Relaxed structures from a DFT study of C in place of N at the 180° domain wall on (21-30) in wurtzite AlN

They can include metastable forms and reference structures, such as a clean host or a free molecule. Learned potentials proposed many of the starting structures, and made any amorphous part.

The defect with the wall at one place (Al108CN107, charge -1), relaxed in r2SCAN+rVV10:
216
Lattice="9.6921 0 0 0 8.5401 0 0 3.0522 28.6031" pbc="T T T"
N 2.538 0.25 0.382
N 7.383 0.25 0.383
Al 4.47 0.261 0.389
Al 9.315 0.261 0.389
N 0.114 2.07 0.735
Al 2.046 2.057 0.739
N 4.96 2.07 0.735
Al 6.892 2.058 0.739
N 2.535 5.747 1.44
N 7.381 5.747 1.441
Al 4.47 5.749 1.45
Al 9.316 5.75 1.45
N 0.127 7.572 1.778
Al 2.027 7.567 1.773
N 4.973 7.572 1.778
Al 6.873 7.567 1.773
N 2.549 2.694 2.481
Al 4.451 2.692 2.48
N 7.394 2.694 2.481
Al 9.296 2.692 2.48
N 0.125 4.518 2.832
Al 2.029 4.523 2.831
N 4.972 4.518 2.833
Al 6.875 4.523 2.832
N 2.546 8.183 3.532
Al 4.451 8.184 3.542
N 7.392 8.183 3.534
Al 9.296 8.184 3.542
N 0.123 1.472 3.885
Al 2.029 1.471 3.893
N 4.969 1.472 3.886
Al 6.875 1.471 3.894
N 2.546 5.131 4.589
Al 4.452 5.13 4.599
N 7.392 5.131 4.591
Al 9.297 5.13 4.599
N 0.123 6.96 4.937
Al 2.03 6.962 4.944
N 4.97 6.96 4.938
Al 6.876 6.962 4.947
N 2.546 2.082 5.644
N 7.392 2.082 5.646
Al 4.452 2.081 5.653
Al 9.298 2.081 5.653
N 0.123 3.91 5.995
Al 2.029 3.911 6.004
N 4.97 3.91 5.996
Al 6.875 3.912 6.008
N 2.547 7.572 6.693
Al 4.453 7.57 6.708
N 7.392 7.572 6.699
Al 9.297 7.571 6.706
N 0.123 0.86 7.048
Al 2.029 0.86 7.06
N 4.969 0.859 7.05
Al 6.875 0.862 7.064
N 2.546 4.521 7.753
Al 4.454 4.52 7.769
N 7.392 4.521 7.758
Al 9.298 4.52 7.769
N 4.972 6.35 8.101
N 0.122 6.352 8.095
Al 2.027 6.352 8.108
Al 6.875 6.351 8.118
N 2.546 1.47 8.807
Al 4.452 1.471 8.822
N 7.392 1.47 8.812
Al 9.297 1.472 8.822
N 0.119 3.3 9.162
Al 2.022 3.297 9.171
N 4.973 3.298 9.162
Al 6.879 3.3 9.182
N 2.554 6.967 9.845
Al 4.452 6.959 9.877
N 7.391 6.961 9.868
Al 9.297 6.956 9.876
N 0.123 8.785 10.209
Al 2.026 8.785 10.228
N 4.974 8.787 10.215
Al 6.874 8.789 10.237
N 2.55 3.905 10.912
Al 4.446 3.915 10.938
N 7.395 3.912 10.935
Al 9.302 3.922 10.959
N 0.132 5.743 11.229
Al 2.058 5.736 11.246
N 4.944 5.733 11.253
Al 6.877 5.736 11.281
N 2.548 9.4 11.953
Al 4.475 9.422 11.975
N 7.373 9.412 11.97
Al 9.31 9.425 11.97
N 0.134 2.669 12.302
Al 2.057 2.663 12.314
N 4.947 2.693 12.316
Al 6.877 2.682 12.343
N 2.197 6.371 13.045
Al 0.241 6.366 13.095
Al 5.013 6.355 13.116
N 6.939 6.354 13.094
Al 2.642 8.162 13.446
N 9.418 8.189 13.428
Al 7.483 8.14 13.451
N 4.569 8.188 13.455
N 2.198 3.246 14.136
Al 0.239 3.291 14.163
Al 5.012 3.317 14.172
N 6.941 3.293 14.165
Al 2.547 5.12 14.49
N 4.493 5.133 14.505
Al 7.545 5.119 14.486
C 9.479 5.128 14.496
Al 0.224 8.768 15.197
N 2.131 8.771 15.204
Al 5.085 8.791 15.2
N 6.985 8.783 15.203
Al 2.656 2.059 15.547
Al 7.502 2.081 15.535
N 9.406 2.045 15.559
N 4.555 2.066 15.574
Al 0.247 5.74 16.27
N 2.168 5.749 16.311
Al 5.048 5.737 16.253
N 6.946 5.74 16.274
Al 2.657 7.566 16.619
N 4.56 7.581 16.621
Al 7.5 7.554 16.609
N 9.404 7.581 16.645
Al 0.223 2.693 17.306
N 2.132 2.685 17.32
Al 5.082 2.687 17.317
N 6.987 2.686 17.32
Al 2.656 4.516 17.674
N 4.559 4.508 17.686
Al 7.5 4.526 17.655
N 9.404 4.515 17.709
Al 0.229 8.187 18.375
N 2.137 8.186 18.39
Al 5.078 8.181 18.369
N 6.981 8.182 18.385
Al 2.651 10.013 18.722
N 4.559 10.01 18.738
Al 7.503 10.011 18.718
N 9.407 10.015 18.741
Al 0.23 5.128 19.436
Al 5.078 5.128 19.426
N 6.981 5.131 19.442
N 2.137 5.129 19.451
Al 2.653 6.96 19.78
N 4.559 6.959 19.79
Al 7.5 6.96 19.778
N 9.406 6.962 19.798
Al 0.23 10.624 20.485
N 2.137 10.623 20.498
Al 5.077 10.621 20.483
N 6.983 10.622 20.495
Al 2.655 3.911 20.84
Al 7.5 3.912 20.835
N 4.561 3.909 20.85
N 9.405 3.91 20.858
Al 0.231 7.572 21.542
Al 5.077 7.57 21.538
N 2.137 7.572 21.554
N 6.982 7.572 21.552
Al 2.654 9.402 21.892
N 4.56 9.4 21.903
Al 7.5 9.402 21.891
N 9.406 9.401 21.905
Al 0.231 4.521 22.601
N 2.137 4.522 22.611
Al 5.077 4.52 22.598
N 6.982 4.522 22.608
Al 2.654 6.351 22.95
Al 7.5 6.351 22.949
N 4.56 6.35 22.958
N 9.406 6.351 22.96
Al 0.23 10.011 23.655
N 2.137 10.012 23.663
Al 5.076 10.011 23.654
N 6.983 10.012 23.662
Al 2.655 3.302 24.005
N 4.56 3.301 24.014
Al 7.501 3.302 24.004
N 9.405 3.301 24.017
Al 0.231 6.962 24.709
N 2.137 6.961 24.718
Al 5.077 6.961 24.708
N 6.983 6.96 24.717
Al 2.655 8.789 25.059
N 4.56 8.79 25.069
Al 7.501 8.789 25.059
N 9.406 8.79 25.07
Al 0.231 3.909 25.772
N 2.134 3.914 25.771
Al 5.077 3.909 25.771
N 6.98 3.914 25.771
Al 2.656 5.741 26.122
N 4.558 5.738 26.122
Al 7.501 5.741 26.122
N 9.404 5.739 26.123
Al 0.233 9.406 26.829
N 2.133 9.401 26.824
Al 5.079 9.406 26.828
N 6.979 9.401 26.824
Al 2.637 11.223 27.152
N 4.571 11.225 27.163
Al 7.482 11.223 27.152
N 9.417 11.225 27.163
Al 0.214 6.375 27.864
N 2.146 6.363 27.869
Al 5.06 6.375 27.863
N 6.992 6.363 27.869
Al 2.637 8.172 28.213
N 4.569 8.183 28.221
Al 7.483 8.172 28.214
N 9.415 8.183 28.221

The defect with the wall at one place (Al108CN107, charge -1), relaxed in r2SCAN+rVV10:
216
Lattice="9.6921 0 0 0 8.5401 0 0 3.0522 28.6031" pbc="T T T"
N 2.538 0.25 0.383
N 7.383 0.25 0.383
Al 4.469 0.261 0.389
Al 9.315 0.261 0.389
N 0.114 2.07 0.735
Al 2.046 2.057 0.739
N 4.96 2.07 0.735
Al 6.892 2.057 0.739
N 2.535 5.747 1.44
N 7.381 5.747 1.441
Al 4.469 5.749 1.451
Al 9.315 5.75 1.451
N 0.126 7.572 1.778
Al 2.027 7.566 1.773
N 4.972 7.571 1.779
Al 6.873 7.566 1.774
N 2.548 2.694 2.481
Al 4.45 2.691 2.481
N 7.393 2.694 2.482
Al 9.296 2.692 2.48
N 0.124 4.518 2.832
Al 2.028 4.523 2.832
N 4.971 4.518 2.833
Al 6.874 4.523 2.832
N 2.545 8.183 3.533
Al 4.45 8.183 3.544
N 7.391 8.183 3.534
Al 9.295 8.184 3.542
N 0.122 1.472 3.885
Al 2.028 1.471 3.894
N 4.968 1.472 3.887
Al 6.873 1.471 3.895
N 2.545 5.13 4.589
Al 4.45 5.13 4.6
N 7.391 5.131 4.59
Al 9.296 5.13 4.599
N 0.122 6.96 4.937
Al 2.028 6.961 4.946
N 4.968 6.96 4.94
Al 6.874 6.961 4.947
N 2.545 2.082 5.644
N 7.39 2.082 5.646
Al 4.451 2.08 5.655
Al 9.296 2.081 5.653
N 0.121 3.91 5.995
Al 2.027 3.911 6.005
N 4.968 3.909 5.997
Al 6.873 3.911 6.007
N 2.545 7.572 6.696
Al 4.45 7.57 6.711
N 7.389 7.572 6.698
Al 9.295 7.572 6.705
N 0.121 0.861 7.049
Al 2.027 0.861 7.061
N 4.967 0.86 7.053
Al 6.873 0.861 7.064
N 2.544 4.52 7.753
Al 4.45 4.519 7.769
N 7.389 4.521 7.757
Al 9.295 4.52 7.767
Al 2.026 6.35 8.113
N 4.967 6.348 8.105
N 0.12 6.351 8.093
Al 6.871 6.351 8.118
N 2.544 1.471 8.809
Al 4.451 1.47 8.828
N 7.389 1.472 8.812
Al 9.296 1.472 8.823
N 0.118 3.301 9.16
Al 2.022 3.301 9.173
N 4.969 3.3 9.165
Al 6.874 3.302 9.181
N 2.548 6.959 9.853
Al 4.452 6.957 9.883
N 7.384 6.96 9.862
Al 9.29 6.961 9.864
N 0.118 8.786 10.208
Al 2.024 8.781 10.222
N 4.969 8.787 10.22
Al 6.871 8.788 10.23
N 2.546 3.912 10.916
Al 4.447 3.911 10.943
N 7.391 3.912 10.932
Al 9.298 3.914 10.95
N 0.122 5.749 11.235
Al 2.019 5.743 11.278
N 4.965 5.736 11.281
Al 6.869 5.742 11.301
N 2.557 9.385 11.964
Al 4.452 9.398 12.001
N 7.385 9.403 11.98
Al 9.29 9.41 11.987
N 0.129 2.664 12.292
Al 2.058 2.661 12.307
N 4.946 2.682 12.319
Al 6.876 2.686 12.337
N 2.53 6.379 12.996
N 7.378 6.368 13.017
Al 9.336 6.383 13.02
Al 4.44 6.356 13.057
N 0.113 8.215 13.367
Al 2.037 8.171 13.37
N 4.956 8.178 13.392
Al 6.89 8.158 13.379
N 2.194 3.222 14.128
Al 0.245 3.274 14.153
Al 5.009 3.33 14.168
N 6.953 3.298 14.161
Al 2.433 5.114 14.497
N 4.479 5.118 14.518
Al 7.582 5.093 14.515
C 9.57 5.131 14.492
Al 0.208 8.776 15.225
N 2.148 8.77 15.219
Al 5.065 8.795 15.226
N 6.996 8.787 15.214
Al 2.663 2.051 15.542
Al 7.502 2.074 15.534
N 9.402 2.048 15.561
N 4.56 2.069 15.572
Al 5.05 5.73 16.232
Al 0.256 5.747 16.285
N 6.959 5.736 16.261
N 2.166 5.756 16.332
Al 2.665 7.567 16.617
N 4.566 7.574 16.623
Al 7.501 7.557 16.601
N 9.401 7.581 16.649
Al 0.228 2.697 17.307
N 2.136 2.687 17.317
Al 5.085 2.689 17.316
N 6.989 2.686 17.319
Al 2.665 4.516 17.677
N 4.568 4.509 17.685
Al 7.5 4.523 17.658
N 9.403 4.516 17.71
Al 0.234 8.188 18.379
N 2.141 8.187 18.392
Al 5.082 8.179 18.371
N 6.984 8.179 18.383
Al 2.654 10.014 18.72
N 4.562 10.009 18.736
Al 7.505 10.01 18.716
N 9.409 10.016 18.739
Al 0.233 5.128 19.437
Al 5.081 5.129 19.425
N 6.984 5.132 19.442
N 2.141 5.128 19.453
Al 2.656 6.96 19.78
N 4.562 6.959 19.791
Al 7.503 6.96 19.777
N 9.409 6.962 19.798
Al 0.233 10.624 20.484
N 2.139 10.623 20.497
Al 5.08 10.62 20.482
N 6.985 10.621 20.494
Al 2.658 3.911 20.841
N 4.564 3.909 20.85
Al 7.502 3.911 20.834
N 9.407 3.91 20.858
Al 0.233 7.572 21.543
Al 5.079 7.57 21.538
N 2.139 7.572 21.554
N 6.985 7.572 21.552
Al 2.656 9.402 21.892
N 4.562 9.4 21.903
Al 7.502 9.402 21.89
N 9.408 9.401 21.904
Al 0.233 4.52 22.601
N 2.139 4.522 22.611
Al 5.079 4.52 22.597
N 6.984 4.522 22.608
Al 7.502 6.351 22.948
N 4.562 6.35 22.958
Al 2.656 6.351 22.95
N 9.407 6.351 22.96
Al 0.232 10.011 23.655
N 2.139 10.012 23.663
Al 5.078 10.011 23.654
N 6.984 10.012 23.662
Al 2.657 3.302 24.005
N 4.561 3.301 24.014
Al 7.502 3.302 24.003
N 9.407 3.301 24.017
Al 0.232 6.962 24.71
N 2.138 6.96 24.718
Al 5.078 6.961 24.708
N 6.984 6.96 24.717
Al 2.657 8.789 25.059
N 4.561 8.79 25.069
Al 7.502 8.789 25.058
N 9.407 8.79 25.07
Al 0.232 3.909 25.772
N 2.135 3.914 25.772
Al 5.078 3.909 25.771
N 6.981 3.914 25.771
Al 2.656 5.74 26.123
N 4.559 5.738 26.122
Al 7.502 5.74 26.122
N 9.404 5.739 26.123
Al 0.233 9.406 26.829
N 2.134 9.401 26.825
Al 5.079 9.406 26.829
N 6.98 9.401 26.824
Al 2.637 11.223 27.152
N 4.571 11.225 27.163
Al 7.483 11.223 27.152
N 9.417 11.225 27.163
Al 0.214 6.375 27.864
N 2.147 6.362 27.869
Al 5.06 6.375 27.864
N 6.992 6.362 27.869
Al 2.637 8.171 28.214
N 4.569 8.183 28.221
Al 7.483 8.171 28.214
N 9.415 8.183 28.221

The defect with the wall at one place (Al108CN107, charge -1), relaxed in r2SCAN+rVV10:
216
Lattice="9.6921 0 0 0 8.5401 0 0 3.0522 28.6031" pbc="T T T"
N 2.541 0.25 0.383
N 7.386 0.25 0.383
Al 4.472 0.261 0.39
Al 9.318 0.261 0.39
N 0.117 2.07 0.736
Al 2.049 2.057 0.74
N 4.963 2.07 0.736
Al 6.895 2.057 0.74
N 2.538 5.747 1.442
N 7.384 5.747 1.441
Al 4.472 5.75 1.452
Al 9.318 5.75 1.452
N 0.129 7.572 1.779
Al 2.03 7.567 1.774
N 4.975 7.572 1.779
Al 6.876 7.567 1.774
N 2.551 2.694 2.482
Al 4.453 2.692 2.481
N 7.396 2.694 2.482
Al 9.299 2.692 2.481
N 0.128 4.518 2.833
Al 2.031 4.523 2.833
N 4.974 4.518 2.834
Al 6.877 4.523 2.833
N 2.548 8.183 3.534
Al 4.452 8.184 3.544
N 7.394 8.183 3.533
Al 9.298 8.184 3.543
N 0.125 1.472 3.886
Al 2.03 1.471 3.895
N 4.971 1.472 3.887
Al 6.876 1.471 3.894
N 2.547 5.131 4.591
Al 4.452 5.13 4.6
N 7.393 5.131 4.59
Al 9.299 5.131 4.6
N 0.124 6.961 4.938
Al 2.031 6.962 4.948
N 4.97 6.96 4.94
Al 6.876 6.962 4.946
N 2.547 2.082 5.646
N 7.393 2.082 5.645
Al 4.453 2.081 5.655
Al 9.299 2.082 5.654
N 0.124 3.91 5.996
Al 2.03 3.912 6.008
N 4.97 3.91 5.997
Al 6.876 3.912 6.007
N 2.547 7.573 6.699
Al 4.452 7.571 6.71
N 7.392 7.573 6.696
Al 9.299 7.572 6.707
N 0.123 0.861 7.05
Al 2.029 0.862 7.064
N 4.969 0.86 7.051
Al 6.875 0.862 7.062
N 2.546 4.521 7.757
Al 4.452 4.52 7.769
N 7.392 4.521 7.755
Al 9.298 4.521 7.768
N 4.968 6.35 8.104
N 0.124 6.351 8.096
Al 2.029 6.352 8.12
Al 6.873 6.351 8.113
N 2.546 1.472 8.811
Al 4.452 1.47 8.825
N 7.392 1.472 8.809
Al 9.298 1.473 8.823
N 0.121 3.301 9.162
Al 2.025 3.301 9.18
N 4.97 3.3 9.162
Al 6.878 3.302 9.18
N 2.547 6.963 9.865
Al 4.45 6.959 9.883
N 7.39 6.962 9.853
Al 9.298 6.961 9.869
N 0.123 8.789 10.21
Al 2.027 8.79 10.231
N 4.968 8.789 10.219
Al 6.873 8.787 10.225
N 2.542 3.908 10.925
Al 4.446 3.911 10.936
N 7.394 3.91 10.927
Al 9.303 3.918 10.947
N 0.128 5.752 11.248
Al 2.03 5.741 11.294
N 4.964 5.736 11.269
Al 6.865 5.743 11.276
N 2.55 9.398 11.979
Al 4.447 9.4 11.998
N 7.391 9.4 11.968
Al 9.298 9.401 11.988
N 0.129 2.669 12.32
N 4.966 2.686 12.322
Al 6.863 2.678 12.342
Al 2.032 2.688 12.359
N 2.574 6.342 13.043
N 7.368 6.387 12.989
Al 9.277 6.375 13.037
Al 4.481 6.338 13.075
N 0.119 8.2 13.368
Al 2.051 8.158 13.375
N 4.952 8.185 13.385
Al 6.882 8.174 13.367
N 7.338 3.232 14.088
N 2.577 3.309 14.086
Al 4.519 3.343 14.097
Al 9.287 3.286 14.087
Al 1.952 5.107 14.433
N 5.052 5.133 14.442
Al 7.096 5.121 14.458
C 9.658 5.134 14.471
Al 0.218 8.78 15.222
N 2.154 8.781 15.213
Al 5.061 8.793 15.222
N 6.99 8.76 15.218
Al 7.478 2.026 15.569
N 9.404 2.03 15.582
Al 2.651 2.058 15.555
N 4.582 2.064 15.577
Al 0.201 5.747 16.302
N 2.16 5.746 16.297
Al 5.091 5.738 16.259
N 7.003 5.749 16.323
Al 2.663 7.552 16.602
N 4.564 7.567 16.62
Al 7.515 7.558 16.617
N 9.411 7.589 16.654
Al 0.234 2.692 17.302
N 2.141 2.689 17.316
Al 5.087 2.69 17.311
N 6.989 2.684 17.329
Al 2.663 4.523 17.654
N 4.568 4.512 17.677
Al 7.514 4.517 17.676
N 9.411 4.507 17.721
Al 0.243 8.19 18.383
N 2.149 8.183 18.385
Al 5.083 8.18 18.37
N 6.986 8.184 18.391
Al 2.659 10.012 18.718
N 4.565 10.011 18.735
Al 7.511 10.009 18.727
N 9.415 10.015 18.744
Al 0.243 5.126 19.442
N 2.149 5.128 19.445
Al 5.083 5.127 19.425
N 6.987 5.128 19.452
Al 2.661 6.96 19.777
N 4.567 6.959 19.791
Al 7.507 6.959 19.78
N 9.414 6.96 19.799
Al 0.238 10.624 20.487
N 2.144 10.622 20.496
Al 5.083 10.62 20.483
N 6.989 10.622 20.499
Al 2.663 3.911 20.837
N 4.567 3.908 20.849
Al 7.507 3.911 20.841
N 9.413 3.909 20.862
Al 0.238 7.571 21.544
Al 5.083 7.57 21.539
N 2.144 7.571 21.553
N 6.989 7.571 21.555
Al 2.66 9.401 21.891
N 4.566 9.399 21.903
Al 7.507 9.401 21.894
N 9.413 9.401 21.907
Al 0.238 4.52 22.604
N 2.144 4.521 22.61
Al 5.083 4.52 22.598
N 6.988 4.521 22.612
Al 2.66 6.351 22.95
N 4.566 6.35 22.958
Al 7.506 6.351 22.951
N 9.412 6.35 22.962
Al 0.236 10.011 23.657
N 2.143 10.012 23.663
Al 5.082 10.01 23.655
N 6.989 10.012 23.664
Al 2.661 3.302 24.005
N 4.566 3.3 24.015
Al 7.506 3.302 24.006
N 9.411 3.301 24.019
Al 0.236 6.962 24.711
N 2.142 6.96 24.718
Al 5.082 6.961 24.709
N 6.988 6.96 24.719
Al 2.661 8.789 25.06
N 4.565 8.789 25.07
Al 7.506 8.789 25.06
N 9.411 8.79 25.071
Al 0.236 3.909 25.774
N 2.139 3.914 25.772
Al 5.082 3.909 25.772
N 6.985 3.914 25.773
Al 2.66 5.74 26.123
N 4.562 5.738 26.123
Al 7.506 5.74 26.124
N 9.408 5.738 26.124
Al 0.237 9.406 26.831
N 2.138 9.401 26.825
Al 5.083 9.406 26.83
N 6.983 9.401 26.826
Al 2.641 11.223 27.153
N 4.575 11.225 27.164
Al 7.486 11.223 27.153
N 9.421 11.225 27.165
Al 0.218 6.375 27.865
N 2.15 6.362 27.869
Al 5.064 6.375 27.864
N 6.996 6.362 27.87
Al 2.64 8.172 28.215
N 4.572 8.183 28.222
Al 7.486 8.171 28.215
N 9.418 8.183 28.222

The defect with the wall at one place (Al108CN107, charge -1), relaxed in r2SCAN+rVV10:
216
Lattice="9.6921 0 0 0 8.5401 0 0 3.0522 28.6031" pbc="T T T"
N 2.541 0.25 0.383
N 7.386 0.25 0.383
Al 4.473 0.261 0.39
Al 9.318 0.261 0.39
N 0.117 2.07 0.736
Al 2.049 2.057 0.74
N 4.963 2.07 0.736
Al 6.895 2.057 0.74
N 2.538 5.747 1.442
N 7.384 5.747 1.441
Al 4.473 5.75 1.452
Al 9.318 5.75 1.452
N 0.13 7.572 1.779
Al 2.03 7.566 1.774
N 4.975 7.572 1.779
Al 6.876 7.566 1.774
N 2.551 2.694 2.482
Al 4.453 2.692 2.481
N 7.397 2.694 2.482
Al 9.299 2.692 2.481
N 0.128 4.518 2.833
Al 2.031 4.523 2.833
N 4.974 4.518 2.834
Al 6.877 4.523 2.833
N 2.548 8.183 3.534
Al 4.452 8.184 3.544
N 7.394 8.183 3.533
Al 9.299 8.184 3.543
N 0.125 1.472 3.886
Al 2.031 1.471 3.895
N 4.971 1.472 3.887
Al 6.877 1.471 3.894
N 2.548 5.131 4.591
Al 4.452 5.13 4.601
N 7.394 5.131 4.59
Al 9.299 5.13 4.6
N 0.125 6.96 4.938
Al 2.031 6.962 4.948
N 4.97 6.96 4.94
Al 6.877 6.962 4.946
N 2.547 2.082 5.646
N 7.393 2.082 5.645
Al 4.453 2.081 5.655
Al 9.299 2.081 5.654
N 0.124 3.91 5.996
Al 2.03 3.911 6.008
N 4.97 3.91 5.997
Al 6.876 3.911 6.007
N 2.547 7.572 6.699
Al 4.452 7.57 6.71
N 7.393 7.572 6.695
Al 9.299 7.571 6.707
N 0.124 0.861 7.05
Al 2.03 0.861 7.064
N 4.97 0.86 7.052
Al 6.876 0.861 7.062
N 2.546 4.52 7.758
Al 4.452 4.519 7.769
N 7.392 4.521 7.755
Al 9.299 4.521 7.768
N 4.968 6.349 8.104
N 0.125 6.351 8.095
Al 2.03 6.351 8.119
Al 6.873 6.351 8.113
N 2.546 1.472 8.812
Al 4.452 1.47 8.826
N 7.392 1.472 8.809
Al 9.298 1.472 8.823
N 0.121 3.301 9.163
Al 2.026 3.301 9.181
N 4.97 3.299 9.164
Al 6.878 3.302 9.18
N 2.548 6.962 9.864
Al 4.45 6.958 9.881
N 7.39 6.961 9.851
Al 9.298 6.96 9.867
N 0.123 8.787 10.209
Al 2.029 8.788 10.233
N 4.969 8.788 10.219
Al 6.874 8.786 10.228
N 2.544 3.909 10.927
Al 4.448 3.91 10.94
N 7.394 3.912 10.928
Al 9.304 3.916 10.95
N 0.128 5.752 11.247
Al 2.032 5.743 11.296
N 4.963 5.736 11.268
Al 6.865 5.745 11.276
N 2.549 9.392 11.981
Al 4.449 9.4 11.994
N 7.389 9.397 11.97
Al 9.298 9.402 11.982
N 0.129 2.669 12.319
N 4.963 2.687 12.329
Al 6.865 2.677 12.338
Al 2.031 2.685 12.352
N 2.574 6.344 13.045
N 7.365 6.391 12.988
Al 9.276 6.368 13.03
Al 4.485 6.33 13.075
N 0.129 8.203 13.379
Al 2.03 8.164 13.402
N 4.968 8.188 13.4
Al 6.868 8.181 13.394
N 7.368 3.221 14.089
N 2.575 3.294 14.103
Al 4.484 3.326 14.119
Al 9.277 3.266 14.112
Al 1.947 5.112 14.428
N 5.05 5.12 14.438
Al 7.108 5.12 14.453
C 9.651 5.13 14.468
Al 4.467 8.81 15.148
Al 9.325 8.787 15.149
N 2.539 8.789 15.151
N 7.386 8.773 15.153
N 0.12 2.042 15.517
Al 6.889 2.042 15.493
Al 2.049 2.066 15.488
N 4.96 2.072 15.518
N 2.154 5.739 16.294
Al 5.092 5.74 16.25
N 7.001 5.742 16.318
Al 0.198 5.751 16.297
Al 2.643 7.534 16.625
Al 7.496 7.541 16.641
N 4.578 7.557 16.627
N 9.42 7.578 16.666
Al 0.217 2.7 17.332
N 2.154 2.695 17.335
Al 5.067 2.699 17.336
N 7.002 2.688 17.337
Al 2.664 4.519 17.652
N 4.567 4.518 17.677
Al 7.515 4.512 17.674
N 9.409 4.512 17.723
Al 0.244 8.19 18.378
N 2.147 8.185 18.387
Al 5.083 8.18 18.362
N 6.984 8.186 18.393
Al 2.661 10.015 18.714
N 4.564 10.008 18.736
Al 7.51 10.011 18.72
N 9.412 10.012 18.745
Al 0.243 5.131 19.443
N 2.149 5.132 19.445
Al 5.083 5.132 19.425
N 6.986 5.131 19.451
Al 2.662 6.96 19.78
N 4.567 6.962 19.791
Al 7.507 6.959 19.783
N 9.414 6.963 19.801
Al 0.239 10.624 20.489
N 2.144 10.622 20.496
Al 5.084 10.62 20.485
N 6.989 10.621 20.498
Al 2.662 3.911 20.835
N 4.567 3.909 20.848
Al 7.506 3.912 20.84
N 9.413 3.91 20.861
Al 0.238 7.572 21.544
Al 5.083 7.571 21.539
N 2.144 7.573 21.554
N 6.989 7.573 21.555
Al 2.66 9.402 21.892
N 4.566 9.4 21.904
Al 7.506 9.402 21.893
N 9.412 9.402 21.907
Al 0.238 4.521 22.604
N 2.144 4.522 22.61
Al 5.083 4.52 22.597
N 6.988 4.522 22.611
Al 2.66 6.351 22.95
N 4.566 6.35 22.958
Al 7.506 6.351 22.951
N 9.412 6.351 22.962
Al 0.236 10.012 23.658
N 2.143 10.012 23.664
Al 5.082 10.011 23.655
N 6.989 10.012 23.664
Al 2.661 3.302 24.005
N 4.566 3.301 24.015
Al 7.506 3.302 24.006
N 9.411 3.301 24.018
Al 0.236 6.962 24.711
N 2.142 6.96 24.718
Al 5.082 6.961 24.709
N 6.988 6.96 24.719
Al 2.661 8.789 25.06
N 4.565 8.79 25.07
Al 7.506 8.789 25.06
N 9.411 8.79 25.071
Al 0.236 3.909 25.774
N 2.14 3.914 25.772
Al 5.082 3.909 25.772
N 6.985 3.914 25.772
Al 2.66 5.741 26.124
N 4.562 5.739 26.123
Al 7.506 5.741 26.124
N 9.408 5.739 26.124
Al 0.237 9.406 26.831
N 2.138 9.401 26.825
Al 5.083 9.406 26.83
N 6.984 9.401 26.826
Al 2.641 11.223 27.153
N 4.575 11.225 27.164
Al 7.486 11.223 27.153
N 9.421 11.225 27.165
Al 0.218 6.375 27.865
N 2.15 6.362 27.87
Al 5.064 6.375 27.864
N 6.996 6.362 27.87
Al 2.641 8.172 28.215
N 4.572 8.183 28.222
Al 7.486 8.172 28.215
N 9.418 8.183 28.222
